Relaxed point defects in Bi2OSe2 (P4/nmm)

Each is one defect in a periodic cell, named by the atoms that it adds and removes. Nearby atoms may have rearranged, and its site needn't be the most stable one. Unless it was free, the lattice is the bulk crystal's, which may come from another functional.

Mg in place of one Bi atom (Bi31MgO16Se32, charge +2, atomic moments summing to 0.7 μB), loosely relaxed in r2SCAN+rVV10:
80
Lattice="8.0802 8.0802 0 -8.0802 8.0802 0 0 0 14.6206" pbc="T T T"
O -1.056 5.01 0.013
O 3.008 5 0.023
O -3.073 7.035 0.002
O 0.973 7.036 0.006
O 5.009 7.035 0.027
O -1.049 9.064 0.016
O 3.005 9.061 0.019
O -3.08 11.098 0.011
O 0.978 11.094 0.008
O 5.028 11.104 0.014
O -1.049 13.101 0.036
O 3.016 13.122 0.024
Bi 0.984 0.988 1.175
Bi 0.956 5 1.243
Bi -3.083 9.043 1.243
Bi 0.961 9.048 1.237
Bi 5.002 9.054 1.239
Bi 0.972 13.084 1.24
Bi -3.071 5.013 1.291
Bi 5.006 5.008 1.287
Se -1.041 3.022 2.7
Se 3.01 3.023 2.685
Se -5.071 7.06 2.693
Se -1.031 7.063 2.669
Se 3.01 7.059 2.688
Se 7.044 7.057 2.69
Se -1.029 11.107 2.687
Se 3.004 11.102 2.668
Bi 3.102 3.109 5.32
Bi -4.983 7.103 5.341
Bi -0.956 7.123 5.314
Bi 3.066 7.122 5.332
Bi 7.106 7.108 5.309
Bi -0.954 11.157 5.337
Bi 3.063 11.155 5.309
Bi -0.979 3.1 5.352
Se -2.949 5.114 5.853
Se 1.099 5.122 5.861
Se -6.961 9.176 5.928
Se -2.945 9.159 5.857
Se 1.092 9.154 5.862
Se 5.14 9.157 5.915
Se -2.927 13.219 5.901
Se 1.096 13.209 5.897
Mg -6.844 9.305 8.56
Se -0.825 3.063 8.7
Se -4.992 7.208 8.719
Se 3.131 11.194 8.699
Se -0.902 7.151 8.751
Se 3.166 7.165 8.785
Se -4.963 11.174 8.764
Se -0.887 11.196 8.782
Bi -2.951 5.131 9.219
Se -0.705 15.446 9.216
Bi 1.02 5.061 9.306
Bi -3.009 9.111 9.311
Bi 1.031 9.114 9.325
Bi 5.037 9.206 9.345
Bi -3.012 13.14 9.341
Bi 1.117 13.13 9.333
Se 0.445 0.464 10.935
Se -3.047 5.033 11.893
Se 0.979 4.996 11.941
Se -3.07 9.063 11.943
Se 0.987 9.067 11.965
Se 4.949 9.085 11.967
Se 1.018 13.043 11.959
Se -3.074 13.083 11.966
Bi -1.115 3.056 13.44
Bi 3.052 3.063 13.447
Bi -5.031 6.973 13.444
Bi -1.05 7.039 13.397
Bi 2.97 7.044 13.419
Bi -1.047 11.06 13.418
Bi 2.983 11.069 13.41
Bi 6.992 7 13.477
O 0.967 2.988 14.586
O -5.094 9.059 14.602
O 7.047 9.058 14.6
O 0.971 15.144 14.581

Mg in place of one Bi atom (Bi63MgO32Se64, charge -1), relaxed in r2SCAN+rVV10:
160
Lattice="-16.1603 0 0 0 -16.1603 0 -8.0802 -8.0802 14.6206" pbc="T T T"
O -7.07 -9.09 0.015
O -9.091 -7.071 0.015
O -5.052 -7.069 0.015
O -7.069 -5.05 0.015
Bi -3.028 -15.15 1.214
Bi -15.151 -15.149 1.218
Bi -11.114 -15.148 1.214
Bi -7.071 -15.149 1.211
Bi -15.15 -11.112 1.214
Bi -11.094 -11.092 1.197
Bi -7.071 -11.114 1.211
Bi -3.048 -11.092 1.198
Bi -15.151 -7.07 1.212
Bi -11.117 -7.069 1.211
Bi -7.072 -7.069 1.238
Bi -3.026 -7.069 1.211
Bi -15.152 -3.026 1.215
Bi -11.095 -3.046 1.198
Bi -7.072 -3.024 1.211
Bi -3.049 -3.046 1.198
Se -17.158 -17.165 2.698
Se -13.143 -17.166 2.698
Se -9.095 -17.173 2.678
Se -5.048 -17.172 2.68
Se -17.158 -13.151 2.695
Se -13.139 -13.148 2.697
Se -9.093 -13.141 2.678
Se -5.045 -13.142 2.678
Se -17.165 -9.101 2.677
Se -13.135 -9.099 2.678
Se -9.089 -9.094 2.688
Se -5.051 -9.096 2.68
Se -17.165 -5.055 2.679
Se -13.136 -5.052 2.678
Se -9.093 -5.055 2.681
Se -5.05 -5.057 2.688
Bi -17.161 -17.159 5.345
Bi -13.148 -17.159 5.347
Bi -9.098 -17.171 5.318
Bi -5.051 -17.17 5.32
Bi -17.161 -13.146 5.344
Bi -13.147 -13.144 5.344
Bi -9.097 -13.137 5.319
Bi -5.05 -13.136 5.318
Bi -17.173 -9.097 5.317
Bi -13.138 -9.096 5.319
Bi -9.096 -9.094 5.332
Bi -5.051 -9.096 5.327
Bi -17.171 -5.05 5.32
Bi -9.099 -5.05 5.326
Bi -5.054 -5.052 5.332
Bi -13.137 -5.048 5.317
Se -19.187 -19.192 5.836
Se -11.116 -19.189 5.848
Se -7.07 -19.193 5.844
Se -7.07 -15.156 5.842
Se -19.185 -11.122 5.849
Se -11.114 -11.12 5.835
Se -7.07 -11.12 5.843
Se -19.187 -7.076 5.841
Se -15.15 -7.076 5.842
Se -11.114 -7.077 5.844
Se -7.071 -7.076 5.841
Se -15.149 -19.196 5.854
Se -19.19 -15.155 5.854
Se -11.11 -15.157 5.854
Se -15.151 -11.116 5.852
Se -15.149 -15.153 6.015
Se -5.024 -9.114 8.746
Se -9.119 -5.018 8.747
Se -9.099 -17.166 8.779
Se -5.044 -17.152 8.776
Se -17.081 -17.078 8.81
Se -13.25 -17.053 8.772
Se -17.06 -13.242 8.776
Se -13.223 -13.218 8.812
Se -9.101 -13.14 8.772
Se -5.042 -13.127 8.781
Se -17.17 -9.095 8.778
Se -13.146 -9.095 8.773
Se -9.103 -9.097 8.811
Se -17.158 -5.038 8.778
Se -13.131 -5.037 8.78
Se -5.039 -5.035 8.808
Bi -7.07 -19.18 9.296
Bi -19.146 -19.146 9.269
Bi -15.138 -19.135 9.304
Bi -11.152 -19.143 9.288
Bi -11.164 -15.16 9.303
Bi -19.134 -15.141 9.306
Bi -7.069 -15.147 9.3
Bi -19.142 -11.155 9.291
Bi -15.158 -11.164 9.304
Bi -11.152 -11.151 9.271
Bi -7.065 -11.117 9.295
Bi -19.179 -7.071 9.295
Bi -15.147 -7.068 9.3
Bi -11.116 -7.065 9.295
Bi -7.066 -7.07 9.278
Mg -15.15 -15.149 9.391
Se -19.185 -19.175 11.918
Se -11.114 -19.18 11.929
Se -7.074 -19.184 11.94
Se -15.15 -15.146 11.936
Se -7.071 -15.145 11.94
Se -19.19 -11.107 11.932
Se -11.116 -11.109 11.919
Se -7.068 -11.104 11.939
Se -19.191 -7.068 11.939
Se -15.15 -7.066 11.94
Se -11.11 -7.06 11.939
Se -7.072 -7.063 11.922
Se -15.146 -19.177 11.954
Se -19.184 -15.14 11.956
Se -11.119 -15.146 11.954
Se -15.156 -11.112 11.953
Bi -21.206 -21.208 13.385
Bi -17.173 -21.202 13.393
Bi -13.126 -21.204 13.394
Bi -9.09 -21.209 13.392
Bi -21.201 -17.174 13.393
Bi -9.096 -17.174 13.394
Bi -17.12 -17.121 13.359
Bi -13.181 -17.119 13.363
Bi -17.118 -13.183 13.365
Bi -13.18 -13.181 13.359
Bi -21.204 -13.128 13.394
Bi -9.098 -13.127 13.394
Bi -21.208 -9.091 13.392
Bi -17.173 -9.097 13.394
Bi -13.125 -9.099 13.393
Bi -9.092 -9.094 13.386
O -21.21 -23.229 14.611
O -17.174 -23.229 14.617
O -13.128 -23.231 14.617
O -9.092 -23.231 14.612
O -23.228 -21.209 14.611
O -19.191 -21.206 14.612
O -15.15 -21.215 14.614
O -11.107 -21.207 14.614
O -21.207 -19.192 14.612
O -17.164 -19.194 14.613
O -13.138 -19.195 14.614
O -9.094 -19.193 14.614
O -23.229 -17.173 14.617
O -19.193 -17.163 14.613
O -11.105 -17.163 14.614
O -21.216 -15.151 14.614
O -9.087 -15.149 14.614
O -23.231 -13.127 14.618
O -19.195 -13.137 14.614
O -11.106 -13.137 14.614
O -21.21 -11.107 14.614
O -17.164 -11.105 14.614
O -13.138 -11.106 14.613
O -9.095 -11.108 14.613
O -23.23 -9.091 14.612
O -19.192 -9.092 14.615
O -15.149 -9.086 14.614
O -11.108 -9.094 14.613

Co in place of one Bi atom (Bi31CoO16Se32, atomic moments summing to 3.4 μB), relaxed in r2SCAN+rVV10:
80
Lattice="8.0802 8.0802 0 -8.0802 8.0802 0 0 0 14.6206" pbc="T T T"
O -1.031 5.032 0.003
O 3.03 5.033 0.006
O -5.05 5.066 0.005
O -1.022 9.09 0.001
O -1.031 13.147 0.004
Bi 1.003 1.01 1.175
Bi -3.038 5.049 1.238
Bi 1.002 5.027 1.217
Bi 5.042 5.05 1.24
Bi -3.059 9.089 1.218
Bi 1.002 9.09 1.207
Bi 5.06 9.09 1.219
Bi 1.003 13.154 1.218
Se -1.01 3.017 2.712
Se 3.005 3.012 2.714
Se -5.072 7.081 2.713
Se -1.018 7.065 2.667
Se 3.021 7.067 2.67
Se 7.072 7.084 2.714
Se -1.016 11.11 2.668
Se 3.022 11.11 2.67
Bi -0.994 7.063 5.315
Bi 3.056 7.065 5.316
Bi -0.996 11.114 5.316
Bi 3.056 11.111 5.316
Bi -0.967 3.011 5.377
Bi -5.043 7.084 5.379
Bi -5.042 11.093 5.381
Bi -0.965 15.167 5.381
Se 1.044 9.09 5.845
Se -2.986 5.036 5.859
Se 1.048 5.055 5.857
Se -2.991 9.087 5.858
Se 5.083 9.089 5.865
Se -2.989 13.144 5.86
Se 1.05 13.122 5.859
Se -7 9.092 6.256
Se -0.844 2.892 8.758
Se -5.071 7.122 8.788
Se -0.976 7.07 8.776
Se 3.076 7.076 8.773
Se -5.077 11.057 8.792
Se -0.975 11.117 8.779
Se 3.08 11.106 8.774
Se -0.844 15.299 8.766
Co 0.774 1.033 9.242
Bi 4.988 5.024 9.247
Bi -3.092 5.084 9.248
Bi 0.971 5 9.29
Bi -3.099 9.094 9.3
Bi 0.987 9.094 9.289
Bi 5.058 9.092 9.3
Bi 0.971 13.19 9.29
Se -7.049 9.093 11.449
Se 0.991 5.046 11.942
Se 5.028 5.036 11.927
Se -3.053 5.065 11.928
Se -3.029 9.089 11.949
Se 5.037 9.09 11.949
Se 0.99 13.137 11.943
Se 0.997 9.089 11.951
Bi -1.05 3.059 13.402
Bi 3.058 3.06 13.396
Bi -5.023 7.038 13.394
Bi 7.03 7.038 13.402
Bi -1.014 7.073 13.385
Bi 3.018 7.072 13.386
Bi -1.013 11.103 13.387
Bi 3.018 11.106 13.386
O -1.012 1.01 14.596
O -3.031 3.041 14.613
O 0.994 3.019 14.581
O -3.052 7.061 14.615
O 1 7.059 14.609
O 5.049 7.057 14.614
O -5.062 9.09 14.6
O 3.029 9.09 14.619
O -3.053 11.118 14.616
O 1 11.119 14.609
O 0.995 15.16 14.582

Co in place of one Bi atom (Bi31CoO16Se32, charge +2, atomic moments summing to 1.9 μB), loosely relaxed in r2SCAN+rVV10:
80
Lattice="8.0802 8.0802 0 -8.0802 8.0802 0 0 0 14.6206" pbc="T T T"
O -1.046 5.029 0.011
O 3.02 5.026 0.024
O 5.041 7.049 0.012
O -3.065 7.051 0.005
O -1.039 9.083 0.01
O 3.012 9.073 0.012
O -3.065 11.115 0.014
O 0.977 11.11 0.007
O 5.032 11.118 0.013
O -1.045 13.145 0.023
O 3.019 13.138 0.026
Bi 0.996 1.01 1.163
Bi 0.971 5.029 1.238
Bi -3.079 9.069 1.239
Bi 0.974 9.074 1.233
Bi 5.018 9.092 1.232
Bi 0.99 13.114 1.234
Bi -3.062 5.038 1.274
Bi 5.021 5.032 1.271
Se -1.028 3.019 2.688
Se 2.999 3.008 2.7
Se -5.078 7.075 2.711
Se -1.02 7.061 2.656
Se 3.01 7.062 2.678
Se 7.053 7.072 2.716
Se -1.022 11.107 2.683
Se 3.006 11.105 2.664
Bi -0.981 3.058 5.335
Bi -0.954 7.086 5.304
Bi 3.054 7.079 5.321
Bi -4.986 11.14 5.344
Bi -0.957 11.122 5.332
Bi 3.049 11.118 5.309
Bi -0.985 15.154 5.313
Bi -4.977 7.063 5.365
Se 1.077 5.06 5.846
Se -2.956 5.055 5.863
Se -2.955 9.108 5.852
Se 1.074 9.106 5.881
Se 5.118 9.108 5.887
Se -2.943 13.171 5.917
Se 1.073 13.166 5.9
Se -6.971 9.132 6.263
Se -0.854 2.97 8.637
Co 0.987 1.379 8.659
Se -4.959 7.062 8.724
Se -0.936 7.075 8.734
Se -5.078 11.012 8.724
Se 3.096 11.126 8.736
Se 3.116 7.052 8.794
Se -0.946 11.121 8.812
Bi 4.918 4.968 9.325
Bi -3.016 5.108 9.251
Bi 0.967 5.054 9.276
Bi -3.054 9.068 9.312
Bi 0.985 9.107 9.311
Bi 5.021 9.159 9.333
Bi 1.078 13.147 9.329
Se -0.465 15.673 9.389
Se -7.293 8.826 10.915
Se 0.968 5.003 11.922
Se 4.998 5.028 11.948
Se -3.06 5.064 11.931
Se -3.077 9.08 11.949
Se 0.979 9.081 11.966
Se 4.981 9.134 11.962
Se 1.041 13.076 11.958
Bi -1.102 3.082 13.422
Bi -5.009 6.985 13.418
Bi -1.038 7.059 13.394
Bi 2.985 7.074 13.405
Bi -1.02 11.072 13.403
Bi 2.995 11.087 13.389
Bi 3.068 3.083 13.458
Bi 7.005 7.024 13.476
O 0.981 2.999 14.574
O 0.985 7.047 14.617
O -5.081 9.085 14.6
O 7.056 9.066 14.596
O 0.968 15.161 14.58

Co in place of one Bi atom (Bi31CoO16Se32, charge +4, atomic moments summing to 3.4 μB), loosely relaxed in r2SCAN+rVV10:
80
Lattice="8.0802 8.0802 0 -8.0802 8.0802 0 0 0 14.6206" pbc="T T T"
O -0.995 1.013 0.024
O -3.018 3.042 0.042
O 3.05 5.032 0.045
O -5.029 5.076 0.044
O -3.018 7.066 0.032
O 1.03 7.061 0.027
O 5.062 7.065 0.042
O -5.041 9.095 0.006
O -0.993 9.095 0.032
O 3.051 9.094 0.034
O -3.017 11.123 0.031
O 1.03 11.127 0.026
O -1.01 5.034 0.051
O -1.009 13.154 0.05
Bi -7.053 9.095 1.206
Bi -3.006 5.048 1.309
Bi 1.03 5.067 1.271
Bi -3.002 9.096 1.263
Bi 1.033 9.095 1.265
Bi 5.073 9.095 1.276
Bi -3.005 13.142 1.31
Bi 1.032 13.123 1.271
Se 3.039 3.038 2.696
Se -1.018 3.052 2.706
Se -5.04 7.072 2.693
Se -1.005 7.071 2.674
Se 3.013 7.056 2.689
Se -1.001 11.116 2.676
Se 3.014 11.128 2.69
Se -1.022 15.136 2.704
Bi 3.016 3.033 5.303
Bi -1.125 3.071 5.325
Bi 6.957 7.023 5.324
Bi -5.065 7.062 5.302
Bi -1.03 7.078 5.316
Bi 2.977 7.058 5.328
Bi -1.029 11.099 5.318
Bi 2.976 11.119 5.331
Se 4.954 9.087 5.846
Se 0.937 5.012 5.943
Se -3.068 9.084 5.881
Se 0.961 9.084 5.892
Se 0.936 13.16 5.93
Se 0.842 1.008 6.004
Se 4.949 4.993 5.962
Se -3.13 5.101 5.963
Co 0.271 0.998 8.309
Se -1.025 2.959 8.73
Se -0.981 6.983 8.737
Se 7.053 7.122 8.736
Se -0.981 11.185 8.745
Se 2.991 7.017 8.779
Se 2.994 11.149 8.775
Se -5.097 7.236 8.861
Se -5.106 10.923 8.872
Bi -2.709 9.086 9.335
Bi 1.08 9.084 9.326
Bi 4.988 9.083 9.342
Bi 0.998 5.005 9.36
Bi -3.033 5.053 9.38
Bi -3.041 13.114 9.383
Bi 1 13.163 9.356
Se -6.147 9.073 10.003
Se -2.924 9.094 11.944
Se -2.99 5.043 11.991
Se 1.017 5.007 11.976
Se 1.059 9.093 11.966
Se 5.085 9.094 11.961
Se -2.991 13.147 11.992
Se 1.028 13.182 11.97
Bi -0.988 7.088 13.439
Bi 3.033 7.097 13.438
Bi -0.988 11.103 13.438
Bi 3.034 11.093 13.437
Bi -1.056 3.089 13.5
Bi 3.094 3.095 13.51
Bi -4.985 7.015 13.51
Bi -1.056 15.101 13.5
O 1.03 3.002 14.612
O -7.051 7.105 14.612

Co in place of one Bi atom (Bi31CoO16Se32, charge -2, atomic moments summing to 2 μB), loosely relaxed in r2SCAN+rVV10:
80
Lattice="8.0802 8.0802 0 -8.0802 8.0802 0 0 0 14.6206" pbc="T T T"
O -1 1.012 0.015
O 1.012 3.027 0.003
O -7.07 7.077 0.004
O -5.056 9.092 0.014
Bi 1.012 1.013 1.246
Bi -3.026 5.054 1.163
Bi 1.016 5.058 1.195
Bi -3.022 9.091 1.19
Bi 1.015 9.092 1.187
Bi 5.052 9.092 1.194
Bi -3.025 13.131 1.163
Bi 1.016 13.127 1.194
Se -1.019 3.037 2.7
Se 3.03 3.038 2.695
Se -5.054 7.062 2.696
Se -1.018 7.072 2.695
Se 3.023 7.072 2.696
Se 7.059 7.062 2.699
Se -1.016 11.107 2.695
Se 3.02 11.106 2.699
Bi -1.014 7.061 5.333
Bi 3.042 7.063 5.332
Bi -1.013 11.113 5.336
Bi 3.04 11.111 5.336
Bi -0.994 3.02 5.366
Bi 3.022 3.022 5.356
Bi -5.059 7.072 5.355
Bi -0.994 15.154 5.363
Se 1.002 1.004 5.87
Se -3.047 5.048 5.883
Se 5.034 5.046 5.883
Se 0.999 5.057 5.865
Se -3.045 9.086 5.865
Se 0.998 9.083 5.866
Se 5.034 9.086 5.866
Se 0.998 13.116 5.866
Se -0.827 2.854 8.788
Se 2.869 2.868 8.802
Se -1.021 7.076 8.8
Se 3.051 7.079 8.801
Se -5.213 7.232 8.804
Se -1.02 11.102 8.802
Se 3.051 11.104 8.799
Se -0.829 15.327 8.787
Bi 0.988 4.949 9.28
Bi -3.037 5.052 9.26
Bi -3.111 9.095 9.277
Bi 1.003 9.097 9.297
Bi 5.134 9.098 9.277
Bi -3.036 13.117 9.259
Bi 0.988 13.224 9.279
Co 1.01 1.01 9.461
Se 1.02 5.017 11.944
Se -3.021 5.052 11.921
Se -7.059 9.09 11.883
Se -3.053 9.088 11.939
Se 1.023 9.092 11.934
Se 5.091 9.093 11.941
Se -3.022 13.135 11.92
Se 1.022 13.169 11.945
Bi -0.95 2.974 13.328
Bi 2.96 2.967 13.323
Bi -5.123 7.14 13.322
Bi 7.132 7.134 13.328
Bi -1.03 7.054 13.382
Bi 3.048 7.054 13.384
Bi -1.03 11.131 13.381
Bi 3.047 11.132 13.383
O -0.998 5.061 14.611
O 3.022 5.064 14.614
O -3.016 7.082 14.599
O 1.011 7.076 14.601
O 5.044 7.082 14.598
O -1.004 9.092 14.613
O 3.03 9.092 14.616
O -3.017 11.101 14.597
O 1.01 11.106 14.6
O 5.044 11.101 14.598
O -0.998 13.121 14.611
O 3.021 13.117 14.615

Co in place of one Bi atom (Bi31CoO16Se32, charge -1, atomic moments summing to 2.8 μB), loosely relaxed in r2SCAN+rVV10:
80
Lattice="8.0802 8.0802 0 -8.0802 8.0802 0 0 0 14.6206" pbc="T T T"
O -1 1.022 0
O -5.055 9.101 0.001
Bi 1.012 1.021 1.23
Bi -3.023 5.06 1.179
Bi 1.013 5.066 1.202
Bi 5.052 5.06 1.179
Bi -3.026 9.1 1.197
Bi 1.013 9.1 1.2
Bi 5.053 9.1 1.199
Bi 1.013 13.139 1.204
Se -1.011 3.042 2.703
Se 3.025 3.038 2.699
Se -5.048 7.083 2.697
Se -1.013 7.081 2.682
Se 3.023 7.076 2.684
Se 7.063 7.081 2.7
Se -1.014 11.117 2.683
Se 3.032 11.119 2.685
Bi 3.016 3.019 5.349
Bi -5.06 7.081 5.34
Bi -0.999 7.076 5.326
Bi 3.029 7.076 5.33
Bi -1 11.113 5.329
Bi 3.031 11.111 5.332
Bi -0.987 15.163 5.341
Bi -0.984 3.017 5.353
Se -3.036 5.05 5.872
Se 5.032 5.05 5.871
Se 0.996 5.053 5.872
Se -7.08 9.076 5.947
Se -3.046 9.089 5.87
Se 0.996 9.095 5.862
Se 5.038 9.089 5.871
Se 0.997 13.13 5.875
Se -0.836 2.874 8.835
Se 2.865 2.883 8.833
Se -1.018 7.085 8.795
Se 3.041 7.082 8.797
Se -5.166 7.185 8.845
Se -1.027 11.124 8.796
Se 3.045 11.129 8.796
Se -0.885 15.265 8.847
Bi 1.003 5.001 9.298
Bi -3.071 5.101 9.268
Bi 5.073 5.095 9.267
Bi -3.084 9.129 9.302
Bi 1.01 9.104 9.292
Bi 5.096 9.131 9.302
Bi 1.005 13.192 9.306
Co 1.008 1.096 9.465
Se 1.02 1.026 11.86
Se -3.029 5.073 11.92
Se 1.021 5.051 11.949
Se 5.067 5.071 11.919
Se 1.019 9.101 11.94
Se -3.033 9.109 11.95
Se 5.069 9.107 11.953
Se 1.019 13.141 11.956
Bi -0.967 3.001 13.353
Bi 2.984 3 13.356
Bi -5.091 7.109 13.354
Bi -1.021 7.069 13.38
Bi 3.039 7.07 13.382
Bi 7.11 7.109 13.352
Bi -1.021 11.129 13.383
Bi 3.041 11.129 13.384
O -3.026 3.037 14.597
O 1.011 3.028 14.618
O -5.052 5.063 14.617
O -1.003 5.06 14.611
O 3.028 5.06 14.613
O -7.069 7.089 14.618
O -3.03 7.086 14.596
O 1.012 7.08 14.605
O 5.053 7.085 14.598
O -1.004 9.101 14.619
O 3.032 9.1 14.619
O -3.031 11.117 14.596
O 1.012 11.12 14.608
O -1.003 13.142 14.616

Co in place of one Bi atom (Bi31CoO16Se32, charge +1, atomic moments summing to 2.7 μB), relaxed in r2SCAN+rVV10:
80
Lattice="8.0802 8.0802 0 -8.0802 8.0802 0 0 0 14.6206" pbc="T T T"
O -1.048 5.021 0.001
O 3.018 5.018 0.015
O 5.038 7.046 0.003
O -1.044 9.074 0.008
O 3.009 9.066 0.012
O -3.075 11.111 0.004
O 0.974 11.103 0.004
O 5.036 11.111 0.005
O -1.046 13.137 0.013
O 3.017 13.134 0.02
Bi 0.998 1.008 1.156
Bi 0.965 5.013 1.222
Bi -3.091 9.058 1.222
Bi 0.97 9.066 1.225
Bi 5.023 9.085 1.222
Bi 0.988 13.113 1.223
Bi -3.063 5.03 1.259
Bi 5.021 5.031 1.255
Se -1.024 3.014 2.689
Se 2.996 3.005 2.71
Se -5.081 7.074 2.713
Se -1.025 7.06 2.66
Se 3.012 7.059 2.677
Se 7.058 7.071 2.706
Se -1.027 11.105 2.678
Se 3.007 11.1 2.668
Bi -0.966 3.055 5.35
Bi -0.963 7.079 5.307
Bi 3.066 7.081 5.324
Bi -0.964 11.131 5.326
Bi 3.066 11.127 5.315
Bi -0.966 15.162 5.314
Bi -4.99 7.074 5.377
Bi -4.993 11.138 5.363
Se -2.946 5.06 5.857
Se 1.09 5.081 5.859
Se -2.947 9.116 5.861
Se 1.08 9.113 5.864
Se 5.134 9.11 5.887
Se -2.929 13.185 5.89
Se 1.082 13.162 5.891
Se -6.952 9.134 6.212
Co 0.95 1.329 8.719
Se -0.844 2.991 8.654
Se -4.98 7.1 8.738
Se -0.943 7.102 8.748
Se 3.11 11.139 8.738
Se 3.126 7.096 8.797
Se -5.02 11.102 8.788
Se -0.941 11.14 8.804
Bi -3.038 5.119 9.231
Bi 4.969 5.016 9.302
Bi 0.984 5.053 9.277
Bi -3.068 9.093 9.307
Bi 0.998 9.109 9.301
Bi 5.044 9.171 9.327
Bi 1.068 13.164 9.334
Se -0.542 15.579 9.527
Se -7.321 8.781 11.053
Se 0.968 5.015 11.927
Se 4.997 5.015 11.946
Se -3.062 5.055 11.919
Se -3.069 9.072 11.948
Se 0.977 9.073 11.961
Se 4.957 9.129 11.966
Se 1.038 13.038 11.971
Bi -1.098 3.061 13.404
Bi 3.072 3.09 13.423
Bi -5.03 6.984 13.401
Bi 7.01 7.027 13.441
Bi -1.04 7.054 13.387
Bi 2.987 7.074 13.394
Bi -1.022 11.074 13.395
Bi 2.994 11.08 13.377
O 0.977 3 14.567
O -3.073 7.045 14.615
O 0.981 7.044 14.614
O -5.086 9.075 14.587
O 7.054 9.063 14.588
O 0.968 15.15 14.574

Co in place of one Bi atom (Bi31CoO16Se32, charge +3, atomic moments summing to 0.7 μB), loosely relaxed in r2SCAN+rVV10:
80
Lattice="8.0802 8.0802 0 -8.0802 8.0802 0 0 0 14.6206" pbc="T T T"
O -2.967 3.083 0.007
O -5.013 5.134 0.007
O -0.964 5.096 0.009
O 1.041 7.108 0.003
O -0.985 9.125 0.022
O 3.079 9.138 0.024
O -3.023 11.14 0.04
O 1.049 11.166 0.015
O -0.965 13.21 0.008
O 3.055 5.066 0.053
Co 1.047 1.073 0.252
Bi -3.002 5.135 1.151
Bi 1.013 5.214 1.193
Bi 5.157 5.182 1.173
Bi -2.898 9.112 1.189
Bi 5.119 9.168 1.225
Bi 1.064 13.259 1.237
Bi 1.085 9.194 1.254
Se 1.045 1.15 2.476
Se -0.821 2.907 2.72
Se -0.994 7.083 2.687
Se 3.059 7.089 2.667
Se -5.135 7.207 2.691
Se -1.002 11.141 2.666
Se 3.075 11.146 2.666
Se 7.093 7.092 2.763
Bi -0.991 7.044 5.347
Bi 3.028 7.051 5.31
Bi -0.981 11.069 5.308
Bi 3.035 11.079 5.317
Bi -1.013 2.982 5.425
Bi -5.049 7.022 5.351
Bi -1.027 15.089 5.427
Se -3.051 5.011 5.806
Se 1 4.987 5.775
Se -3.068 9.058 5.785
Se -3.066 13.066 5.794
Se -7.111 9.031 5.902
Se 0.994 9.05 5.871
Se 5.011 9.047 5.882
Se 0.988 13.086 5.88
Bi -5.029 11.079 6.083
Se -1.007 3.002 8.738
Se -1.005 7.046 8.704
Se 3.032 7.028 8.748
Se -1.011 11.082 8.747
Se 3.034 11.084 8.735
Se -1.016 15.11 8.733
Se -5.048 7.051 8.758
Se -5.053 11.076 8.889
Bi -3.043 5.027 9.305
Bi 0.971 5.093 9.334
Bi -7.116 9.017 9.278
Bi -2.956 9.03 9.333
Bi 1.043 9.093 9.305
Bi 5.025 9.088 9.314
Bi -2.974 13.149 9.348
Bi 1.044 13.089 9.314
Se 1.045 1.046 11.925
Se -2.996 5.097 11.944
Se 1.044 5.126 11.96
Se -2.951 9.126 11.959
Se 1.055 9.129 11.972
Se 5.06 9.126 11.966
Se 1.049 13.141 11.968
Se -2.977 13.174 11.971
Bi -0.953 7.149 13.345
Bi -0.968 3.094 13.384
Bi 3.081 3.109 13.45
Bi -5.017 7.15 13.367
Bi 3.072 7.161 13.387
Bi 7.117 7.153 13.354
Bi -0.945 11.186 13.4
Bi 3.051 11.17 13.396
O -0.862 1.064 14.593
O 1.048 2.961 14.593
O -3.003 7.136 14.608
O 5.116 7.126 14.617
O -7.037 7.24 14.595
O -5.142 9.149 14.609

Cr in place of one Bi atom (Bi31CrO16Se32, charge +3, atomic moments summing to 2 μB), loosely relaxed in r2SCAN+rVV10:
80
Lattice="8.0802 8.0802 0 -8.0802 8.0802 0 0 0 14.6206" pbc="T T T"
O -3.058 3.066 0.024
O -5.099 5.13 0.005
O -1.047 5.077 0.041
O -1.066 9.139 0.021
O 3.003 9.124 0.005
O -3.102 11.168 0.006
O 0.965 11.164 0.007
O -1.06 13.21 0.006
Cr 0.94 1.089 0.302
Bi 5.003 5.121 1.15
Bi -3.157 5.194 1.184
Bi 0.996 5.184 1.163
Bi 4.934 9.115 1.156
Bi -3.1 9.172 1.223
Bi 0.955 13.257 1.219
Bi 0.941 9.188 1.25
Se 2.996 11.135 2.648
Se 0.933 1.111 2.672
Se -5.051 7.063 2.748
Se -1.046 7.098 2.655
Se 3.003 7.09 2.669
Se 7.182 7.242 2.745
Se -1.063 11.145 2.661
Se 2.84 2.912 2.754
Bi 3.05 7.049 5.327
Bi -0.986 7.054 5.296
Bi -0.991 11.078 5.309
Bi 3.024 11.07 5.289
Bi -4.971 6.982 5.425
Bi -5.014 11.057 5.446
Bi -0.971 15.103 5.429
Se -2.994 4.967 5.735
Se 0.993 4.995 5.785
Se 5.063 9.076 5.758
Se -3.034 13.097 5.813
Se -3.016 9.048 5.884
Se 1.002 9.055 5.854
Se 1.01 13.085 5.878
Bi -0.952 2.972 6.06
Se -7.048 9.025 6.074
Se -0.998 7.037 8.729
Se 3.039 7.052 8.681
Se -1.003 11.086 8.734
Se 3.043 11.087 8.722
Se -0.982 2.991 8.848
Se -5.029 7.034 8.751
Se -5.04 11.082 8.792
Se -0.997 15.136 8.787
Bi -3.088 5.074 9.323
Bi 1.054 5.107 9.317
Bi -7.007 9.013 9.336
Bi 4.964 9.036 9.312
Bi -3.02 9.081 9.317
Bi 0.984 9.09 9.301
Bi -3.036 13.12 9.299
Bi 0.988 13.097 9.313
Se 0.975 5.125 11.939
Se 5.015 5.091 11.94
Se 4.978 9.13 11.937
Se 0.979 1.051 11.986
Se -3.086 5.109 11.953
Se -3.032 9.127 11.965
Se 0.97 9.13 11.964
Se 0.977 13.143 11.962
Bi 2.956 7.148 13.332
Bi 6.998 7.117 13.347
Bi -5.1 7.151 13.341
Bi -1.113 3.141 13.415
Bi 2.996 3.107 13.359
Bi -1.066 7.158 13.387
Bi -1.038 11.162 13.397
Bi 2.95 11.182 13.389
O -0.998 1.07 14.585
O 0.956 3.02 14.576
O 2.989 5.093 14.617
O -3.103 7.123 14.617
O 0.978 7.099 14.611
O 5.012 7.124 14.6
O -7.12 7.195 14.592
O -5.176 9.146 14.599
